Relaxed surfaces of Ca4LaV3O13 (P21/m)

Miller indices refer to the conventional cell with roughly a = 9.8 Å, b = 7.0 Å, c = 9.8 Å, beta = 120.0°. A slab's termination, or an adsorbate's site, needn't be the most stable one. Unless it was free, the lattice is the bulk crystal's, which may come from another functional.

A (011) slab (16 Ca, 4 La, 52 O and 12 V atoms), relaxed in r2SCAN+U:
84
Lattice="9.8125 0 0 -4.9012 11.0158 0 0 0 27.6398" pbc="T T F"
O -0.583 8.383 6.743
O -3.284 7.873 7.555
O 5.096 2.194 7.656
O 6.491 4.785 7.83
Ca 0.792 6.821 7.822
V -1.743 8.334 7.975
Ca 0.375 10.93 8.13
O 0.489 4.575 8.318
V 5.827 3.44 8.587
La 2.319 3.501 8.612
O 7.628 0.125 8.828
O 2.714 6.098 8.882
Ca 5.128 6.617 8.856
O 1.374 8.829 8.863
O 4.35 8.861 8.936
O -1.665 9.839 8.866
O -1.066 7.168 9.089
V 2.876 9.549 9.383
O 4.52 4.155 9.479
Ca -1.427 4.92 9.578
O 7.031 2.972 9.72
O 2.686 1.455 9.807
Ca -3.733 10.447 10.045
O 5.267 0.298 10.385
V 2.334 5.97 10.586
O 6.459 5.979 10.709
Ca -0.184 8.831 10.784
O 2.2 4.279 10.905
V 3.789 0.91 11.012
O 0.043 1.127 10.995
O 0.961 6.788 11.109
O 2.868 9.717 11.093
La 7.693 1.183 11.204
O 3.716 6.514 11.38
O 5.794 8.648 11.505
O -1.877 10.565 11.711
O -0.87 4.348 11.81
Ca 4.81 4.439 11.802
V 6.572 7.192 11.932
O 4.065 2.143 12.132
Ca 1.13 2.613 12.309
O -1.637 7.659 12.304
O 6.542 3.363 12.845
Ca 3.778 8.402 12.834
O 0.836 8.874 13.019
V -1.667 3.828 13.214
Ca 0.093 6.576 13.346
O 5.772 6.689 13.342
O 6.78 0.452 13.433
O -0.89 2.366 13.624
O 1.19 4.499 13.768
La -2.784 9.833 13.942
O 3.948 4.233 14.044
O 2.034 1.299 14.05
O 4.864 9.894 14.139
V 1.115 10.107 14.136
O 2.7 6.738 14.242
Ca 5.089 2.186 14.361
O -1.554 5.033 14.446
V 2.569 5.047 14.563
O -0.362 10.721 14.764
Ca 8.64 0.571 15.09
O 2.222 9.562 15.338
O -2.127 8.044 15.427
Ca 6.331 6.096 15.567
O 0.382 6.862 15.675
V 2.025 1.47 15.759
O 5.972 3.848 16.063
O 0.55 2.159 16.203
O 6.576 1.178 16.274
O 3.527 2.19 16.278
Ca -0.228 4.403 16.3
O 2.188 4.92 16.267
O -2.728 10.895 16.317
La 2.586 7.516 16.534
V -0.926 7.58 16.564
O 4.416 6.441 16.827
Ca 4.53 0.096 17.019
V 6.647 2.678 17.173
Ca 4.112 4.194 17.322
O -1.592 6.237 17.323
O -0.197 8.83 17.491
O 8.185 3.144 17.603
O 5.478 2.612 18.397

A (011) slab with H added as an adsorbate (16 Ca, 1 H, 4 La, 52 O and 12 V atoms, net moment 1 μB), relaxed in r2SCAN+U with the first 23 atoms held:
85
Lattice="9.8125 0 0 -4.9012 11.0158 0 0 0 27.6398" pbc="T T F"
O -0.583 8.383 6.743
O -3.284 7.873 7.555
O 5.096 2.194 7.656
O 6.491 4.785 7.83
Ca 0.792 6.821 7.822
V -1.743 8.334 7.975
Ca 0.375 10.93 8.13
O 0.489 4.575 8.318
V 5.827 3.44 8.587
La 2.319 3.501 8.612
O 7.628 0.125 8.828
O 2.714 6.098 8.882
Ca 5.128 6.617 8.856
O 1.374 8.829 8.863
O 4.35 8.861 8.936
O -1.665 9.839 8.866
O -1.066 7.168 9.089
V 2.876 9.549 9.383
O 4.52 4.155 9.479
Ca -1.427 4.92 9.578
O 7.031 2.972 9.72
O 2.686 1.455 9.807
Ca -3.733 10.447 10.045
O 5.258 0.319 10.401
V 2.352 5.97 10.582
O 6.492 5.972 10.693
Ca -0.181 8.836 10.782
O 2.207 4.285 10.919
V 3.775 0.922 11.026
O 0.048 1.106 11.052
O 0.988 6.808 11.101
O 2.865 9.717 11.093
La 7.696 1.188 11.203
O 3.758 6.514 11.332
O 5.831 8.651 11.48
O -1.885 10.575 11.723
O -0.829 4.217 11.77
Ca 4.836 4.458 11.829
V -3.202 7.196 11.906
O 4.016 2.157 12.16
Ca 1.113 2.651 12.35
O -1.604 7.648 12.307
O 6.566 3.315 12.81
Ca 3.783 8.342 12.814
O 0.818 8.922 13.004
V -1.654 3.808 13.2
Ca 0.203 6.593 13.344
O 5.775 6.701 13.293
O 6.772 0.497 13.485
O -0.894 2.382 13.74
O 1.129 4.47 13.884
La -2.802 9.819 13.94
O 1.955 1.309 14.148
O 4.146 4.288 14.122
O 4.851 9.849 14.146
V 1.086 10.133 14.14
O 2.675 6.8 14.186
Ca 5.053 2.198 14.33
O -1.584 5.079 14.361
V 2.633 5.005 14.556
O -0.394 10.764 14.768
Ca 8.631 0.495 15.053
O -2.217 8.043 15.446
O 2.145 9.614 15.377
Ca 6.313 6.043 15.467
O 0.327 6.93 15.647
V 1.991 1.444 15.851
O 6.119 3.732 16.11
Ca -0.102 4.531 16.127
O 3.511 2.147 16.346
O 0.482 2.079 16.373
O 2.171 4.963 16.368
La 2.637 7.425 16.425
O -2.746 10.865 16.363
O 6.606 1.11 16.55
V -1.005 7.552 16.562
O 4.51 6.383 16.776
Ca -0.431 10.988 17.02
O -1.616 6.138 17.243
V 6.695 2.638 17.287
Ca 4.113 4.23 17.269
H -0.696 2.445 17.461
O -0.371 8.793 17.557
O 8.393 3.062 17.754
O 5.561 2.742 18.493

A (011) slab with H added as an adsorbate (16 Ca, 1 H, 4 La, 52 O and 12 V atoms, net moment 1 μB), relaxed in r2SCAN+U with the first 23 atoms held:
85
Lattice="9.8125 0 0 -4.9012 11.0158 0 0 0 27.6398" pbc="T T F"
O -0.583 8.383 6.743
O -3.284 7.873 7.555
O 5.096 2.194 7.656
O 6.491 4.785 7.83
Ca 0.792 6.821 7.822
V -1.743 8.334 7.975
Ca 0.375 10.93 8.13
O 0.489 4.575 8.318
V 5.827 3.44 8.587
La 2.319 3.501 8.612
O 7.628 0.125 8.828
O 2.714 6.098 8.882
Ca 5.128 6.617 8.856
O 1.374 8.829 8.863
O 4.35 8.861 8.936
O -1.665 9.839 8.866
O -1.066 7.168 9.089
V 2.876 9.549 9.383
O 4.52 4.155 9.479
Ca -1.427 4.92 9.578
O 7.031 2.972 9.72
O 2.686 1.455 9.807
Ca -3.733 10.447 10.045
O 5.263 0.308 10.391
V 2.34 5.969 10.585
O 6.467 5.967 10.706
Ca -0.19 8.834 10.779
O 2.204 4.279 10.907
V 3.785 0.916 11.023
O 0.04 1.115 11.014
O 0.968 6.793 11.107
O 2.87 9.715 11.092
La 7.687 1.185 11.194
O 3.726 6.51 11.372
O 5.8 8.638 11.498
O -1.883 10.566 11.713
O -0.838 4.296 11.783
Ca 4.814 4.434 11.805
V 6.579 7.183 11.929
O 4.049 2.141 12.155
Ca 1.131 2.612 12.31
O -1.631 7.651 12.3
O 6.561 3.364 12.83
Ca 3.791 8.391 12.83
O 0.81 8.896 13.002
V -1.65 3.836 13.198
Ca 0.12 6.596 13.337
O 5.778 6.674 13.334
O 6.8 0.46 13.427
O -0.875 2.398 13.678
O 1.204 4.492 13.781
La -2.77 9.824 13.947
O 1.935 1.278 14.086
O 3.982 4.242 14.06
V 1.116 10.119 14.123
O 2.708 6.737 14.225
O 4.883 9.851 14.15
Ca 5.184 2.234 14.43
O -1.537 5.078 14.392
V 2.592 5.048 14.561
O -0.349 10.741 14.771
Ca 8.652 0.54 15.046
O 2.235 9.545 15.297
O -2.118 8.044 15.434
Ca 6.35 6.058 15.573
O 0.398 6.87 15.658
V 2.013 1.459 15.79
O 6.051 3.833 16.14
O 3.525 2.19 16.245
Ca -0.192 4.45 16.212
O 6.644 1.13 16.301
O 0.547 2.139 16.318
O 2.208 4.93 16.261
O -2.705 10.888 16.349
La 2.609 7.521 16.525
V -0.909 7.579 16.558
O 4.431 6.454 16.812
Ca 4.526 0.087 17.03
V 6.637 2.565 17.317
Ca 4.156 4.185 17.296
O -1.559 6.222 17.306
O -0.181 8.825 17.494
O 8.371 3.227 17.768
H -0.826 2.532 18.028
O 5.369 2.554 18.453

A (011) slab with H added as an adsorbate (16 Ca, 1 H, 4 La, 52 O and 12 V atoms, net moment 1 μB), relaxed in r2SCAN+U with the first 23 atoms held:
85
Lattice="9.8125 0 0 -4.9012 11.0158 0 0 0 27.6398" pbc="T T F"
O -0.583 8.383 6.743
O -3.284 7.873 7.555
O 5.096 2.194 7.656
O 6.491 4.785 7.83
Ca 0.792 6.821 7.822
V -1.743 8.334 7.975
Ca 0.375 10.93 8.13
O 0.489 4.575 8.318
V 5.827 3.44 8.587
La 2.319 3.501 8.612
O 7.628 0.125 8.828
O 2.714 6.098 8.882
Ca 5.128 6.617 8.856
O 1.374 8.829 8.863
O 4.35 8.861 8.936
O -1.665 9.839 8.866
O -1.066 7.168 9.089
V 2.876 9.549 9.383
O 4.52 4.155 9.479
Ca -1.427 4.92 9.578
O 7.031 2.972 9.72
O 2.686 1.455 9.807
Ca -3.733 10.447 10.045
O 5.259 0.31 10.401
V 2.335 5.962 10.584
O 6.467 5.975 10.699
Ca -0.188 8.835 10.783
O 2.197 4.274 10.909
V 3.776 0.915 11.029
O 0.047 1.109 11.029
O 0.969 6.793 11.108
O 2.872 9.717 11.091
La 7.696 1.188 11.19
O 3.724 6.497 11.37
O 5.799 8.638 11.489
O -1.891 10.567 11.716
O -0.85 4.326 11.787
Ca 4.807 4.437 11.807
V 6.586 7.19 11.921
O 4.024 2.137 12.175
O -1.623 7.649 12.289
Ca 1.142 2.584 12.354
O 6.548 3.374 12.83
Ca 3.788 8.363 12.808
O 0.848 8.883 13.01
V -1.662 3.855 13.196
Ca 0.119 6.595 13.337
O 5.775 6.671 13.32
O 6.85 0.462 13.429
O -0.892 2.414 13.662
O 1.204 4.492 13.794
La -2.805 9.871 13.986
O 1.787 1.228 14.138
O 3.977 4.236 14.084
V 1.128 10.134 14.109
O 2.707 6.734 14.241
O 4.829 9.754 14.213
Ca 5.165 2.223 14.405
O -1.546 5.098 14.394
V 2.586 5.045 14.582
O -0.331 10.811 14.699
Ca 8.69 0.536 15.006
O -2.066 8.061 15.415
O 2.16 9.605 15.375
Ca 6.351 6.147 15.538
O 0.413 6.85 15.679
V 2.096 1.462 15.864
O 6.106 3.889 16.092
Ca -0.239 4.53 16.245
O 6.684 1.221 16.344
O 3.645 2.183 16.34
O 2.211 4.909 16.284
O -2.581 10.83 16.337
O 0.43 2.2 16.357
La 2.623 7.544 16.517
V -0.887 7.593 16.563
O 4.443 6.459 16.803
Ca 4.61 0.063 16.98
H -0.05 2.161 17.206
V 6.757 2.728 17.226
Ca 4.189 4.208 17.305
O -1.574 6.251 17.311
O -0.124 8.814 17.497
O 8.314 3.171 17.698
O 5.602 2.727 18.448

A (011) slab with H added as an adsorbate (16 Ca, 1 H, 4 La, 52 O and 12 V atoms, net moment 1 μB), relaxed in r2SCAN+U with the first 23 atoms held:
85
Lattice="9.8125 0 0 -4.9012 11.0158 0 0 0 27.6398" pbc="T T F"
O -0.583 8.383 6.743
O -3.284 7.873 7.555
O 5.096 2.194 7.656
O 6.491 4.785 7.83
Ca 0.792 6.821 7.822
V -1.743 8.334 7.975
Ca 0.375 10.93 8.13
O 0.489 4.575 8.318
V 5.827 3.44 8.587
La 2.319 3.501 8.612
O 7.628 0.125 8.828
O 2.714 6.098 8.882
Ca 5.128 6.617 8.856
O 1.374 8.829 8.863
O 4.35 8.861 8.936
O -1.665 9.839 8.866
O -1.066 7.168 9.089
V 2.876 9.549 9.383
O 4.52 4.155 9.479
Ca -1.427 4.92 9.578
O 7.031 2.972 9.72
O 2.686 1.455 9.807
Ca -3.733 10.447 10.045
O 5.262 0.304 10.393
V 2.333 5.965 10.584
O 6.464 5.979 10.705
Ca -0.193 8.834 10.778
O 2.199 4.276 10.911
V 3.783 0.915 11.02
O 0.05 1.112 11.028
O 0.955 6.786 11.092
O 2.876 9.715 11.093
La 7.699 1.186 11.191
O 3.713 6.509 11.38
O 5.792 8.638 11.482
O -1.884 10.573 11.722
O -0.863 4.345 11.795
Ca 4.809 4.445 11.807
V 6.579 7.196 11.926
O 4.042 2.145 12.15
O -1.631 7.66 12.294
Ca 1.158 2.588 12.359
O 6.542 3.356 12.826
Ca 3.804 8.38 12.831
O 0.826 8.866 13
V -1.672 3.838 13.194
Ca 0.102 6.57 13.309
O 5.767 6.679 13.326
O 6.796 0.449 13.421
O -0.888 2.397 13.645
O 1.193 4.493 13.788
La -2.76 9.901 14.003
O 3.972 4.235 14.078
V 1.124 10.098 14.111
O 1.957 1.338 14.156
O 4.887 9.833 14.168
O 2.707 6.724 14.252
Ca 5.108 2.181 14.375
O -1.563 5.073 14.401
V 2.579 5.033 14.58
O -0.329 10.731 14.762
Ca 8.645 0.526 15.015
O 2.224 9.552 15.314
O -2.095 8.067 15.444
Ca 6.337 6.131 15.542
O 0.389 6.831 15.644
V 2.089 1.45 15.916
O 6.104 3.861 16.088
Ca -0.244 4.489 16.218
O 0.308 1.984 16.316
O 3.682 2.155 16.285
O 2.186 4.872 16.281
O 6.679 1.185 16.353
La 2.586 7.517 16.534
O -2.587 10.863 16.492
V -0.889 7.573 16.558
O 4.417 6.431 16.799
Ca 4.605 0.066 17.033
H -0.171 2.15 17.155
V 6.75 2.698 17.215
Ca 4.175 4.174 17.284
O -1.561 6.222 17.303
O -0.075 8.771 17.485
O 8.316 3.145 17.677
O 5.591 2.682 18.436

A (011) slab with H added as an adsorbate (16 Ca, 1 H, 4 La, 52 O and 12 V atoms, net moment 1 μB), relaxed in r2SCAN+U with the first 23 atoms held:
85
Lattice="9.8125 0 0 -4.9012 11.0158 0 0 0 27.6398" pbc="T T F"
O -0.583 8.383 6.743
O -3.284 7.873 7.555
O 5.096 2.194 7.656
O 6.491 4.785 7.83
Ca 0.792 6.821 7.822
V -1.743 8.334 7.975
Ca 0.375 10.93 8.13
O 0.489 4.575 8.318
V 5.827 3.44 8.587
La 2.319 3.501 8.612
O 7.628 0.125 8.828
O 2.714 6.098 8.882
Ca 5.128 6.617 8.856
O 1.374 8.829 8.863
O 4.35 8.861 8.936
O -1.665 9.839 8.866
O -1.066 7.168 9.089
V 2.876 9.549 9.383
O 4.52 4.155 9.479
Ca -1.427 4.92 9.578
O 7.031 2.972 9.72
O 2.686 1.455 9.807
Ca -3.733 10.447 10.045
O 5.269 0.299 10.383
V 2.336 5.969 10.591
O 6.48 5.966 10.71
Ca -0.179 8.821 10.79
O 2.208 4.276 10.906
V 3.791 0.907 11.011
O 0.046 1.117 11.008
O 0.968 6.785 11.133
O 2.871 9.712 11.094
La 7.694 1.187 11.192
O 3.728 6.512 11.369
O 5.813 8.633 11.469
O -1.869 10.56 11.712
O -0.846 4.257 11.769
Ca 4.824 4.434 11.787
V 6.588 7.189 11.924
O 4.07 2.138 12.134
Ca 1.134 2.607 12.31
O -1.629 7.655 12.33
O 6.56 3.352 12.829
Ca 3.808 8.395 12.832
O 0.814 8.899 13.024
V -1.65 3.827 13.197
O 5.756 6.704 13.322
O 6.81 0.466 13.428
Ca 0.121 6.628 13.438
O -0.866 2.398 13.693
O 1.195 4.496 13.769
O 3.981 4.243 14.02
La -2.739 9.818 13.961
O 2.037 1.281 14.065
O 4.916 9.886 14.116
V 1.148 10.124 14.136
O 2.688 6.738 14.227
Ca 5.123 2.193 14.342
O -1.551 5.076 14.387
V 2.591 5.041 14.54
O -0.309 10.749 14.799
Ca 8.696 0.552 15.079
O 2.28 9.554 15.3
Ca 6.314 6.101 15.504
O -2.181 8.048 15.504
V 2.066 1.458 15.774
O 0.377 6.805 15.786
O 6.025 3.857 16.062
O 0.59 2.128 16.242
Ca -0.179 4.375 16.207
O 2.229 4.881 16.236
O 6.673 1.197 16.269
O 3.573 2.203 16.254
O -2.657 10.895 16.352
La 2.532 7.501 16.525
V -0.927 7.735 16.652
O 4.422 6.427 16.835
Ca 4.627 0.19 17.054
V 6.704 2.69 17.169
Ca 4.14 4.195 17.293
O -1.579 6.049 17.333
O -0.008 8.927 17.499
O 8.219 3.189 17.646
H -1.989 5.879 18.183
O 5.506 2.572 18.37

A (011) slab with H added as an adsorbate (16 Ca, 1 H, 4 La, 52 O and 12 V atoms, net moment 1 μB), relaxed in r2SCAN+U with the first 23 atoms held:
85
Lattice="9.8125 0 0 -4.9012 11.0158 0 0 0 27.6398" pbc="T T F"
O -0.583 8.383 6.743
O -3.284 7.873 7.555
O 5.096 2.194 7.656
O 6.491 4.785 7.83
Ca 0.792 6.821 7.822
V -1.743 8.334 7.975
Ca 0.375 10.93 8.13
O 0.489 4.575 8.318
V 5.827 3.44 8.587
La 2.319 3.501 8.612
O 7.628 0.125 8.828
O 2.714 6.098 8.882
Ca 5.128 6.617 8.856
O 1.374 8.829 8.863
O 4.35 8.861 8.936
O -1.665 9.839 8.866
O -1.066 7.168 9.089
V 2.876 9.549 9.383
O 4.52 4.155 9.479
Ca -1.427 4.92 9.578
O 7.031 2.972 9.72
O 2.686 1.455 9.807
Ca -3.733 10.447 10.045
O 5.263 0.334 10.406
V 2.327 5.954 10.603
O 6.452 5.931 10.74
Ca -0.145 8.824 10.776
O 2.189 4.258 10.897
V 3.774 0.926 11.026
O 0.069 1.069 11.133
O 0.953 6.755 11.144
O 2.869 9.703 11.087
La 7.714 1.18 11.192
O 3.704 6.475 11.429
O 5.8 8.644 11.404
O -1.891 10.571 11.701
O -0.85 4.024 11.754
Ca 4.855 4.392 11.768
V 6.59 7.223 11.886
O 3.994 2.165 12.163
O -1.609 7.653 12.186
Ca 1.145 2.637 12.379
O 6.582 3.215 12.845
Ca 3.764 8.375 12.876
O 0.866 8.92 12.988
V -1.658 3.781 13.227
O 5.804 6.901 13.361
O 7.033 0.377 13.475
Ca 0.057 6.721 13.534
O 1.169 4.553 13.817
La -2.778 9.813 13.88
O -0.81 2.52 14.016
O 4.216 4.465 14.022
V 1.141 10.156 14.105
O 2.037 1.295 14.181
O 4.882 9.821 14.23
O -1.656 5.144 14.271
Ca 5.044 2.28 14.393
O 2.546 6.934 14.403
V 2.67 5.087 14.491
O -0.308 10.938 14.581
O -1.452 8.123 14.979
Ca 8.689 0.51 15.209
Ca 6.198 5.917 15.365
O 1.941 9.577 15.521
V 2.139 1.267 15.895
Ca 0.04 4.03 15.932
O 5.892 3.806 16.073
O 0.117 6.36 16.177
O 2.337 4.917 16.3
O -2.517 10.652 16.284
O 6.717 1.213 16.437
O 3.608 2.045 16.427
O 0.655 1.825 16.472
La 2.229 7.381 16.594
V -1.073 7.577 16.552
Ca -0.115 10.923 16.875
V 6.75 2.784 17.213
O 4.462 6.434 17.162
O -2.469 6.915 17.188
O 8.279 3.41 17.438
O -0.098 8.701 17.445
Ca 4.08 4.069 17.453
H 5.211 6.854 17.61
O 5.71 2.832 18.536

A (011) slab with H added as an adsorbate (16 Ca, 1 H, 4 La, 52 O and 12 V atoms, net moment 1 μB), relaxed in r2SCAN+U with the first 23 atoms held:
85
Lattice="9.8125 0 0 -4.9012 11.0158 0 0 0 27.6398" pbc="T T F"
O -0.583 8.383 6.743
O -3.284 7.873 7.555
O 5.096 2.194 7.656
O 6.491 4.785 7.83
Ca 0.792 6.821 7.822
V -1.743 8.334 7.975
Ca 0.375 10.93 8.13
O 0.489 4.575 8.318
V 5.827 3.44 8.587
La 2.319 3.501 8.612
O 7.628 0.125 8.828
O 2.714 6.098 8.882
Ca 5.128 6.617 8.856
O 1.374 8.829 8.863
O 4.35 8.861 8.936
O -1.665 9.839 8.866
O -1.066 7.168 9.089
V 2.876 9.549 9.383
O 4.52 4.155 9.479
Ca -1.427 4.92 9.578
O 7.031 2.972 9.72
O 2.686 1.455 9.807
Ca -3.733 10.447 10.045
O 5.267 0.331 10.399
V 2.329 5.956 10.602
O 6.458 5.939 10.726
Ca -0.146 8.823 10.78
O 2.191 4.261 10.898
V 3.78 0.925 11.022
O 0.069 1.072 11.124
O 2.863 9.701 11.089
La 7.714 1.183 11.189
O 0.958 6.76 11.15
O 3.709 6.48 11.419
O 5.804 8.649 11.419
O -1.881 10.568 11.7
O -0.842 4.043 11.751
Ca 4.861 4.4 11.77
V 6.591 7.219 11.885
O 4.014 2.159 12.159
O -1.609 7.65 12.199
Ca 1.146 2.64 12.376
O 6.593 3.23 12.839
Ca 3.775 8.375 12.872
O 0.834 8.925 13.012
V -1.647 3.786 13.223
O 5.793 6.858 13.343
O 7.008 0.395 13.461
Ca 0.056 6.718 13.542
O 1.16 4.557 13.826
La -2.764 9.82 13.885
O -0.805 2.511 13.988
O 4.192 4.431 14.005
V 1.145 10.165 14.116
O 2.039 1.295 14.168
O 4.895 9.824 14.223
O -1.63 5.136 14.286
Ca 5.069 2.284 14.392
O 2.554 6.941 14.386
V 2.671 5.088 14.484
O -0.303 10.925 14.625
O -1.593 8.047 15.021
Ca 8.694 0.515 15.19
Ca 6.282 5.993 15.385
O 2.004 9.59 15.497
V 2.136 1.29 15.884
Ca 0.045 4.06 15.942
O 5.914 3.859 16.064
O 0.134 6.403 16.182
O 2.349 4.955 16.305
O -2.518 10.684 16.297
O 6.71 1.25 16.385
O 3.603 2.082 16.411
O 0.651 1.851 16.453
La 2.258 7.406 16.569
V -1.073 7.595 16.592
Ca -0.129 10.997 16.912
O 4.508 6.481 17.142
V 6.756 2.809 17.187
O -2.404 6.894 17.308
O 8.285 3.421 17.442
Ca 4.1 4.109 17.43
O -0.097 8.763 17.421
H 5.242 6.906 17.611
O 5.701 2.821 18.502

A (011) slab with H added as an adsorbate (16 Ca, 1 H, 4 La, 52 O and 12 V atoms, net moment 1 μB), relaxed in r2SCAN+U with the first 23 atoms held:
85
Lattice="9.8125 0 0 -4.9012 11.0158 0 0 0 27.6398" pbc="T T F"
O -0.583 8.383 6.743
O -3.284 7.873 7.555
O 5.096 2.194 7.656
O 6.491 4.785 7.83
Ca 0.792 6.821 7.822
V -1.743 8.334 7.975
Ca 0.375 10.93 8.13
O 0.489 4.575 8.318
V 5.827 3.44 8.587
La 2.319 3.501 8.612
O 7.628 0.125 8.828
O 2.714 6.098 8.882
Ca 5.128 6.617 8.856
O 1.374 8.829 8.863
O 4.35 8.861 8.936
O -1.665 9.839 8.866
O -1.066 7.168 9.089
V 2.876 9.549 9.383
O 4.52 4.155 9.479
Ca -1.427 4.92 9.578
O 7.031 2.972 9.72
O 2.686 1.455 9.807
Ca -3.733 10.447 10.045
O 5.272 0.316 10.395
V 2.311 5.946 10.594
O 6.449 5.954 10.715
Ca -0.132 8.812 10.798
O 2.198 4.249 10.898
V 3.786 0.919 11.013
O 0.06 1.083 11.135
O 0.906 6.71 11.104
O 2.859 9.708 11.089
La 7.687 1.173 11.219
O 3.668 6.493 11.433
O 5.772 8.639 11.446
O -1.88 10.565 11.692
O -0.832 4.135 11.79
Ca 4.834 4.415 11.766
V 6.563 7.208 11.901
O 4.034 2.153 12.143
O -1.644 7.668 12.229
Ca 1.147 2.631 12.372
O 6.573 3.306 12.847
Ca 3.778 8.421 12.851
O 0.921 8.756 13.027
V -1.662 3.828 13.234
O 5.764 6.751 13.331
Ca 0.025 6.679 13.446
O 6.959 0.523 13.475
O 1.237 4.6 13.795
La -2.731 9.881 13.9
O -0.795 2.567 13.994
O 4.024 4.323 13.987
V 1.134 10.133 14.05
O 2.027 1.348 14.188
O 4.922 9.853 14.18
O -1.609 5.155 14.331
Ca 5.122 2.194 14.373
O 2.752 6.845 14.398
V 2.663 5.122 14.556
O -0.354 10.917 14.622
Ca 8.633 0.497 15.14
O -1.786 8.001 15.122
Ca 6.337 6.088 15.444
O 2.151 9.599 15.515
V 2.133 1.339 15.906
Ca -0.014 4.08 15.913
O 0.264 6.492 15.992
O 5.895 3.925 16.054
O 2.369 4.879 16.235
O -2.559 10.728 16.325
O 6.68 1.306 16.395
O 3.615 2.1 16.441
O 0.67 1.943 16.48
V -1.008 7.55 16.573
La 2.26 7.657 16.571
Ca -0.137 10.99 16.846
V 6.745 2.868 17.175
O 4.454 6.524 17.167
O -1.531 3.459 17.423
O -2.172 6.704 17.392
O -0.022 8.732 17.391
Ca 4.116 4.109 17.461
H 5.127 6.913 17.742
O 5.723 2.915 18.515

A (011) slab with H added as an adsorbate (16 Ca, 1 H, 4 La, 52 O and 12 V atoms, net moment 1 μB), relaxed in r2SCAN+U with the first 23 atoms held:
85
Lattice="9.8125 0 0 -4.9012 11.0158 0 0 0 27.6398" pbc="T T F"
O -0.583 8.383 6.743
O -3.284 7.873 7.555
O 5.096 2.194 7.656
O 6.491 4.785 7.83
Ca 0.792 6.821 7.822
V -1.743 8.334 7.975
Ca 0.375 10.93 8.13
O 0.489 4.575 8.318
V 5.827 3.44 8.587
La 2.319 3.501 8.612
O 7.628 0.125 8.828
O 2.714 6.098 8.882
Ca 5.128 6.617 8.856
O 1.374 8.829 8.863
O 4.35 8.861 8.936
O -1.665 9.839 8.866
O -1.066 7.168 9.089
V 2.876 9.549 9.383
O 4.52 4.155 9.479
Ca -1.427 4.92 9.578
O 7.031 2.972 9.72
O 2.686 1.455 9.807
Ca -3.733 10.447 10.045
O 5.261 0.339 10.409
V 2.328 5.953 10.603
O 6.45 5.928 10.747
Ca -0.145 8.825 10.773
O 2.191 4.258 10.897
V 3.771 0.928 11.029
O 0.069 1.065 11.135
O 0.953 6.752 11.141
O 2.87 9.704 11.086
La 7.716 1.181 11.193
O 3.704 6.475 11.432
O 5.8 8.645 11.4
O -1.895 10.574 11.702
O -0.852 4.009 11.752
Ca 4.851 4.388 11.765
V 6.59 7.226 11.887
O 3.982 2.17 12.167
O -1.608 7.657 12.18
Ca 1.144 2.633 12.381
O 6.579 3.207 12.844
Ca 3.761 8.378 12.878
O 0.877 8.924 12.97
V -1.662 3.779 13.226
O 5.81 6.921 13.37
O 7.048 0.365 13.479
Ca 0.061 6.726 13.529
O 1.166 4.547 13.812
La -2.78 9.804 13.881
O -0.816 2.525 14.028
O 4.223 4.481 14.029
V 1.142 10.15 14.099
O 2.033 1.287 14.185
O 4.88 9.816 14.236
O -1.668 5.151 14.256
Ca 5.034 2.279 14.393
O 2.535 6.93 14.399
V 2.665 5.084 14.491
O -0.301 10.947 14.567
O -1.365 8.163 14.954
Ca 8.692 0.505 15.217
Ca 6.162 5.88 15.349
O 1.925 9.562 15.519
V 2.139 1.252 15.899
Ca 0.038 4.016 15.933
O 5.885 3.774 16.071
O 0.11 6.345 16.177
O 2.33 4.901 16.297
O -2.511 10.636 16.279
O 3.608 2.03 16.431
O 6.731 1.189 16.473
O 0.657 1.81 16.481
V -1.066 7.58 16.529
La 2.222 7.369 16.596
Ca -0.107 10.9 16.864
O -2.496 6.948 17.118
V 6.752 2.771 17.224
O 4.45 6.413 17.161
O 8.275 3.412 17.441
Ca 4.075 4.051 17.455
O -0.092 8.68 17.455
H 5.194 6.847 17.604
O 5.71 2.836 18.545

A (011) slab (16 Ca, 4 La, 52 O and 12 V atoms), relaxed in r2SCAN+U with the first 23 atoms held:
84
Lattice="9.8125 0 0 -4.9012 11.0158 0 0 0 27.6398" pbc="T T F"
O -0.583 8.383 6.743
O -3.284 7.873 7.555
O 5.096 2.194 7.656
O 6.491 4.785 7.83
Ca 0.792 6.821 7.822
V -1.743 8.334 7.975
Ca 0.375 10.93 8.13
O 0.489 4.575 8.318
V 5.827 3.44 8.587
La 2.319 3.501 8.612
O 7.628 0.125 8.828
O 2.714 6.098 8.882
Ca 5.128 6.617 8.856
O 1.374 8.829 8.863
O 4.35 8.861 8.936
O -1.665 9.839 8.866
O -1.066 7.168 9.089
V 2.876 9.549 9.383
O 4.52 4.155 9.479
Ca -1.427 4.92 9.578
O 7.031 2.972 9.72
O 2.686 1.455 9.807
Ca -3.733 10.447 10.045
O 5.275 0.303 10.381
V 2.33 5.964 10.601
O 6.466 5.95 10.73
Ca -0.155 8.818 10.784
O 2.198 4.267 10.899
V 3.794 0.908 11.006
O 0.059 1.085 11.102
O 2.869 9.707 11.09
La 7.701 1.191 11.181
O 0.963 6.77 11.154
O 3.718 6.496 11.397
O 5.799 8.638 11.458
O -1.87 10.558 11.698
O -0.856 4.099 11.756
Ca 4.847 4.412 11.764
V 6.584 7.2 11.922
O 4.071 2.131 12.131
O -1.621 7.664 12.246
Ca 1.136 2.638 12.346
O 6.568 3.29 12.848
Ca 3.817 8.4 12.848
O 0.847 8.92 13.035
V -1.664 3.831 13.225
O 6.95 0.442 13.435
O 5.785 6.77 13.358
Ca 0.039 6.739 13.541
O 1.168 4.574 13.758
O -0.82 2.535 13.95
O 3.949 4.269 13.922
La -2.72 9.845 13.912
O 2.067 1.323 14.124
V 1.182 10.163 14.131
O 4.934 9.851 14.191
O -1.594 5.156 14.321
O 2.651 6.806 14.286
Ca 5.094 2.241 14.374
V 2.599 5.084 14.504
O -0.273 10.86 14.707
Ca 8.714 0.542 15.149
O -1.752 8.022 15.15
O 2.202 9.589 15.395
Ca 6.334 6.202 15.592
V 2.13 1.381 15.842
O 5.956 3.922 15.998
Ca -0.062 4.149 15.957
O 0.354 6.562 16
O 2.289 4.795 16.174
O 6.676 1.271 16.294
O -2.548 10.787 16.308
O 0.639 1.96 16.375
O 3.607 2.153 16.364
La 2.53 7.504 16.589
V -0.911 7.611 16.603
O 4.379 6.472 16.851
Ca 4.706 0.091 16.991
V 6.732 2.818 17.118
Ca 4.156 4.223 17.357
O -1.998 6.684 17.431
O -0.048 8.863 17.423
O 8.267 3.369 17.45
O 5.648 2.79 18.408
